Relaxed structures from a DFT study of CH3CH2NHCH3 adsorbed on Ni-terminated δ-Ni2Si(100) (axes b < a < c)

They can include metastable forms and reference structures, such as a clean host or a free molecule. Learned potentials proposed many of the starting structures, and made any amorphous part.

A slab (C3H9NNi48Si24), relaxed in rev-vdW-DF2 with the first 32 atoms held:
85
Lattice="10.2355 0 0 -0.551 10.2207 0 0 0 25" pbc="T T F"
Ni 0.311 1.679 6
Ni 7.85 4.234 6
Ni 5.154 6.789 6
Ni 2.457 9.344 6
Ni 4.737 0.949 6.646
Ni 2.041 3.504 6.646
Ni 9.58 6.059 6.646
Ni 6.883 8.614 6.646
Si 9.008 0.055 6.872
Si 6.311 2.61 6.872
Si 3.615 5.165 6.872
Si 0.918 7.72 6.872
Si 2.542 1.332 7.232
Si -0.155 3.887 7.232
Si 7.384 6.443 7.232
Si 4.687 8.998 7.232
Ni 8.507 2.226 7.459
Ni 5.81 4.782 7.459
Ni 3.114 7.337 7.459
Ni 0.417 9.892 7.459
Ni 6.777 0.401 8.104
Ni 4.081 2.956 8.104
Ni 1.384 5.511 8.104
Ni 8.923 8.067 8.104
Ni 0.762 2.154 8.508
Ni 8.3 4.709 8.508
Ni 5.604 7.264 8.508
Ni 2.907 9.819 8.508
Ni 9.268 0.329 9.154
Ni 6.571 2.884 9.154
Ni 3.874 5.439 9.154
Ni 1.178 7.994 9.154
Si 4.995 1.226 9.348
Si 9.842 6.329 9.314
Si 7.138 8.892 9.328
Si 2.304 3.775 9.35
Si 8.733 2.463 9.789
Si 6.034 5.019 9.792
Si 3.342 7.575 9.785
Si 0.636 10.126 9.791
Ni 2.774 1.577 9.933
Ni 0.081 4.13 9.918
Ni 7.618 6.691 9.902
Ni 4.919 9.248 9.924
Ni 7.191 0.847 10.531
Ni 4.5 3.4 10.54
Ni 1.809 5.944 10.539
Ni 9.319 8.498 10.594
Ni 0.351 1.723 11.039
Ni 5.192 6.832 11.046
Ni 2.497 9.386 11.039
Ni 7.883 4.261 11.051
Ni 9.55 6.032 11.532
Ni 4.717 0.932 11.579
Ni 2.019 3.484 11.584
Ni 6.867 8.588 11.554
Ni 8.483 2.183 12.226
Si -0.18 3.87 12.243
Ni 5.78 4.758 12.226
Si 7.376 6.426 12.212
Ni 3.085 7.309 12.214
Si 0.845 7.662 12.168
Ni 0.399 9.88 12.22
Si 2.53 1.321 12.267
Si 6.247 2.543 12.298
Si 3.543 5.092 12.303
Si 4.673 8.979 12.25
Si 8.394 10.183 12.251
Ni 6.744 0.358 12.883
Ni 4.047 2.919 12.909
Ni 1.329 5.489 12.887
Ni 8.905 8.006 13
H 0.791 6.291 14.668
N 8.758 7.913 15.018
H 8.574 5.818 15.066
H 6.662 7.666 15.11
H 7.207 9.358 15.058
H 9.451 8.6 15.34
C 7.424 8.366 15.479
C 9.097 6.599 15.64
C 0.352 6.331 15.693
H 0.549 5.37 16.185
H 0.895 7.121 16.237
H 7.381 8.407 16.581
H 8.69 6.586 16.669

A slab (C3H9NNi48Si24), relaxed in rev-vdW-DF2 with the first 32 atoms held:
85
Lattice="10.2355 0 0 -0.551 10.2207 0 0 0 25" pbc="T T F"
Ni 0.311 1.679 6
Ni 7.85 4.234 6
Ni 5.154 6.789 6
Ni 2.457 9.344 6
Ni 4.737 0.949 6.646
Ni 2.041 3.504 6.646
Ni 9.58 6.059 6.646
Ni 6.883 8.614 6.646
Si 9.008 0.055 6.872
Si 6.311 2.61 6.872
Si 3.615 5.165 6.872
Si 0.918 7.72 6.872
Si 2.542 1.332 7.232
Si -0.155 3.887 7.232
Si 7.384 6.443 7.232
Si 4.687 8.998 7.232
Ni 8.507 2.226 7.459
Ni 5.81 4.782 7.459
Ni 3.114 7.337 7.459
Ni 0.417 9.892 7.459
Ni 6.777 0.401 8.104
Ni 4.081 2.956 8.104
Ni 1.384 5.511 8.104
Ni 8.923 8.067 8.104
Ni 0.762 2.154 8.508
Ni 8.3 4.709 8.508
Ni 5.604 7.264 8.508
Ni 2.907 9.819 8.508
Ni 9.268 0.329 9.154
Ni 6.571 2.884 9.154
Ni 3.874 5.439 9.154
Ni 1.178 7.994 9.154
Si 5.001 1.219 9.327
Si 2.295 3.782 9.328
Si 9.837 6.335 9.349
Si 7.144 8.887 9.348
Si 8.733 2.465 9.787
Si 6.031 5.014 9.791
Si 3.34 7.576 9.786
Si 0.642 10.129 9.793
Ni 2.776 1.58 9.904
Ni 0.075 4.136 9.927
Ni 7.616 6.688 9.928
Ni 4.923 9.242 9.926
Ni 7.201 0.838 10.532
Ni 1.797 5.96 10.53
Ni 9.342 8.509 10.539
Ni 4.482 3.38 10.59
Ni 0.342 1.717 11.048
Ni 7.893 4.275 11.039
Ni 5.191 6.834 11.039
Ni 2.495 9.379 11.047
Ni 4.713 0.928 11.552
Ni 2.016 3.475 11.552
Ni 9.559 6.039 11.58
Ni 6.864 8.594 11.579
Si 2.533 1.317 12.211
Ni 8.471 2.198 12.22
Si 6.231 2.538 12.236
Ni 5.794 4.764 12.206
Si 3.549 5.086 12.208
Ni 3.086 7.303 12.223
Ni 0.392 9.863 12.224
Si -0.173 3.866 12.259
Si 7.373 6.432 12.259
Si 0.85 7.648 12.3
Si 4.667 8.982 12.256
Si 8.39 10.204 12.298
Ni 6.733 0.366 12.887
Ni 1.354 5.463 12.882
Ni 8.886 8.029 12.909
Ni 4.05 2.927 12.993
H 6.039 4.52 14.714
H 2.761 2.854 15.022
N 3.787 2.891 14.993
H 3.802 0.785 15.151
H 3.634 4.955 15.294
H 5.372 1.558 15.447
C 4.292 1.647 15.621
C 5.67 4.392 15.746
C 4.178 4.115 15.754
H 6.25 3.588 16.221
H 5.871 5.324 16.294
H 4.094 1.644 16.708
H 3.819 4.005 16.795

A slab (C3H9NNi48Si24), relaxed in rev-vdW-DF2 with the first 32 atoms held:
85
Lattice="10.2355 0 0 -0.551 10.2207 0 0 0 25" pbc="T T F"
Ni 0.311 1.679 6
Ni 7.85 4.234 6
Ni 5.154 6.789 6
Ni 2.457 9.344 6
Ni 4.737 0.949 6.646
Ni 2.041 3.504 6.646
Ni 9.58 6.059 6.646
Ni 6.883 8.614 6.646
Si 9.008 0.055 6.872
Si 6.311 2.61 6.872
Si 3.615 5.165 6.872
Si 0.918 7.72 6.872
Si 2.542 1.332 7.232
Si -0.155 3.887 7.232
Si 7.384 6.443 7.232
Si 4.687 8.998 7.232
Ni 8.507 2.226 7.459
Ni 5.81 4.782 7.459
Ni 3.114 7.337 7.459
Ni 0.417 9.892 7.459
Ni 6.777 0.401 8.104
Ni 4.081 2.956 8.104
Ni 1.384 5.511 8.104
Ni 8.923 8.067 8.104
Ni 0.762 2.154 8.508
Ni 8.3 4.709 8.508
Ni 5.604 7.264 8.508
Ni 2.907 9.819 8.508
Ni 9.268 0.329 9.154
Ni 6.571 2.884 9.154
Ni 3.874 5.439 9.154
Ni 1.178 7.994 9.154
Si 2.305 3.772 9.331
Si 9.836 6.335 9.31
Si 4.999 1.221 9.351
Si 7.139 8.893 9.351
Si 8.731 2.462 9.793
Si 6.036 5.02 9.788
Si 3.336 7.57 9.788
Si 0.641 10.133 9.786
Ni 2.778 1.575 9.929
Ni 0.08 4.133 9.902
Ni 7.616 6.693 9.914
Ni 4.919 9.243 9.935
Ni 7.196 0.843 10.541
Ni 4.505 3.392 10.531
Ni 9.331 8.514 10.541
Ni 1.793 5.928 10.587
Ni 0.348 1.718 11.047
Ni 5.201 6.83 11.036
Ni 2.493 9.387 11.04
Ni 7.878 4.27 11.052
Ni 9.559 6.031 11.528
Ni 4.718 0.927 11.582
Ni 2.01 3.482 11.558
Ni 6.866 8.594 11.585
Ni 8.481 2.195 12.226
Si -0.175 3.882 12.213
Ni 5.771 4.754 12.228
Si 3.53 5.092 12.229
Si 7.367 6.417 12.233
Ni 3.105 7.315 12.206
Si 0.865 7.65 12.166
Ni 0.386 9.863 12.22
Si 2.521 1.316 12.26
Si 6.243 2.54 12.297
Si 4.677 8.985 12.268
Si 8.386 10.199 12.317
Ni 6.739 0.366 12.911
Ni 4.034 2.922 12.886
Ni 8.904 8.004 12.892
Ni 1.328 5.496 12.99
H 9.393 6.948 14.674
N 1.444 5.418 15.008
H 1.407 3.315 15.14
H 2.467 5.377 15.087
H 1.558 7.487 15.293
H -0.165 4.098 15.415
C 0.912 4.174 15.611
C 9.762 6.895 15.723
C 1.022 6.642 15.751
H 9.184 6.108 16.228
H 9.538 7.852 16.214
H 1.088 4.155 16.701
H 1.361 6.548 16.801

A slab (C3H9NNi48Si24), relaxed in rev-vdW-DF2 with the first 32 atoms held:
85
Lattice="10.2355 0 0 -0.551 10.2207 0 0 0 25" pbc="T T F"
Ni 0.311 1.679 6
Ni 7.85 4.234 6
Ni 5.154 6.789 6
Ni 2.457 9.344 6
Ni 4.737 0.949 6.646
Ni 2.041 3.504 6.646
Ni 9.58 6.059 6.646
Ni 6.883 8.614 6.646
Si 9.008 0.055 6.872
Si 6.311 2.61 6.872
Si 3.615 5.165 6.872
Si 0.918 7.72 6.872
Si 2.542 1.332 7.232
Si -0.155 3.887 7.232
Si 7.384 6.443 7.232
Si 4.687 8.998 7.232
Ni 8.507 2.226 7.459
Ni 5.81 4.782 7.459
Ni 3.114 7.337 7.459
Ni 0.417 9.892 7.459
Ni 6.777 0.401 8.104
Ni 4.081 2.956 8.104
Ni 1.384 5.511 8.104
Ni 8.923 8.067 8.104
Ni 0.762 2.154 8.508
Ni 8.3 4.709 8.508
Ni 5.604 7.264 8.508
Ni 2.907 9.819 8.508
Ni 9.268 0.329 9.154
Ni 6.571 2.884 9.154
Ni 3.874 5.439 9.154
Ni 1.178 7.994 9.154
Si 2.305 3.773 9.328
Si 9.835 6.337 9.325
Si 7.14 8.89 9.349
Si 4.999 1.221 9.35
Si 8.731 2.463 9.793
Si 6.037 5.02 9.788
Si 3.333 7.569 9.789
Si 0.643 10.13 9.787
Ni 2.778 1.576 9.927
Ni 0.08 4.135 9.901
Ni 7.614 6.692 9.924
Ni 4.918 9.242 9.931
Ni 7.195 0.842 10.538
Ni 4.505 3.392 10.531
Ni 9.336 8.514 10.532
Ni 1.783 5.931 10.593
Ni 0.35 1.711 11.047
Ni 7.883 4.274 11.049
Ni 5.197 6.831 11.038
Ni 2.496 9.392 11.038
Ni 9.558 6.032 11.547
Ni 4.719 0.928 11.582
Ni 2.014 3.479 11.553
Ni 6.862 8.595 11.581
Ni 8.48 2.197 12.218
Si -0.162 3.873 12.208
Ni 5.773 4.754 12.222
Si 3.532 5.094 12.223
Ni 3.094 7.319 12.193
Si 0.85 7.633 12.236
Ni 0.391 9.853 12.223
Si 2.521 1.313 12.258
Si 6.244 2.54 12.302
Si 7.367 6.422 12.254
Si 4.675 8.985 12.265
Si 8.39 10.203 12.299
Ni 6.742 0.364 12.909
Ni 4.033 2.923 12.886
Ni 8.891 8.019 12.887
Ni 1.34 5.473 13.006
H 8.869 4.668 14.543
N 1.314 5.473 15.03
H 3.394 5.859 15.174
H -0.28 6.835 15.191
H 1.462 4.482 15.26
H 2.35 7.295 15.298
C 9.183 4.843 15.582
C 2.454 6.241 15.589
C 0.036 5.894 15.676
H 9.514 3.882 16.01
H 8.299 5.175 16.145
H 0.244 6.121 16.739
H 2.473 6.167 16.691

A slab (C3H9NNi48Si24), relaxed in rev-vdW-DF2 with the first 32 atoms held:
85
Lattice="10.2355 0 0 -0.551 10.2207 0 0 0 25" pbc="T T F"
Ni 0.311 1.679 6
Ni 7.85 4.234 6
Ni 5.154 6.789 6
Ni 2.457 9.344 6
Ni 4.737 0.949 6.646
Ni 2.041 3.504 6.646
Ni 9.58 6.059 6.646
Ni 6.883 8.614 6.646
Si 9.008 0.055 6.872
Si 6.311 2.61 6.872
Si 3.615 5.165 6.872
Si 0.918 7.72 6.872
Si 2.542 1.332 7.232
Si -0.155 3.887 7.232
Si 7.384 6.443 7.232
Si 4.687 8.998 7.232
Ni 8.507 2.226 7.459
Ni 5.81 4.782 7.459
Ni 3.114 7.337 7.459
Ni 0.417 9.892 7.459
Ni 6.777 0.401 8.104
Ni 4.081 2.956 8.104
Ni 1.384 5.511 8.104
Ni 8.923 8.067 8.104
Ni 0.762 2.154 8.508
Ni 8.3 4.709 8.508
Ni 5.604 7.264 8.508
Ni 2.907 9.819 8.508
Ni 9.268 0.329 9.154
Ni 6.571 2.884 9.154
Ni 3.874 5.439 9.154
Ni 1.178 7.994 9.154
Si 2.305 3.772 9.331
Si 9.836 6.335 9.311
Si 4.999 1.221 9.351
Si 7.139 8.893 9.351
Si 8.73 2.462 9.794
Si 6.036 5.02 9.788
Si 3.336 7.57 9.788
Si 0.641 10.133 9.787
Ni 2.778 1.575 9.928
Ni 0.08 4.133 9.902
Ni 7.616 6.692 9.914
Ni 4.919 9.242 9.934
Ni 7.196 0.843 10.54
Ni 4.505 3.392 10.53
Ni 9.331 8.513 10.541
Ni 1.792 5.929 10.588
Ni 0.348 1.717 11.048
Ni 5.2 6.83 11.036
Ni 2.492 9.386 11.041
Ni 7.878 4.271 11.052
Ni 9.559 6.031 11.529
Ni 4.717 0.926 11.581
Ni 2.009 3.482 11.557
Ni 6.866 8.594 11.585
Ni 8.481 2.195 12.226
Si -0.175 3.881 12.212
Ni 5.771 4.753 12.228
Si 3.53 5.091 12.227
Si 7.366 6.417 12.233
Ni 3.104 7.315 12.206
Si 0.864 7.649 12.173
Ni 0.386 9.862 12.221
Si 2.521 1.315 12.259
Si 6.243 2.539 12.298
Si 4.676 8.985 12.268
Si 8.386 10.198 12.317
Ni 6.739 0.365 12.911
Ni 4.033 2.922 12.885
Ni 8.902 8.004 12.892
Ni 1.329 5.492 12.99
H 9.385 6.916 14.677
N 1.448 5.399 15.007
H 1.438 3.295 15.12
H 2.471 5.372 15.086
H 1.54 7.466 15.316
H -0.143 4.054 15.405
C 0.933 4.143 15.599
C 9.747 6.851 15.727
C 1.009 6.611 15.761
H 9.174 6.051 16.217
H 9.513 7.798 16.231
H 1.113 4.116 16.689
H 1.344 6.508 16.812
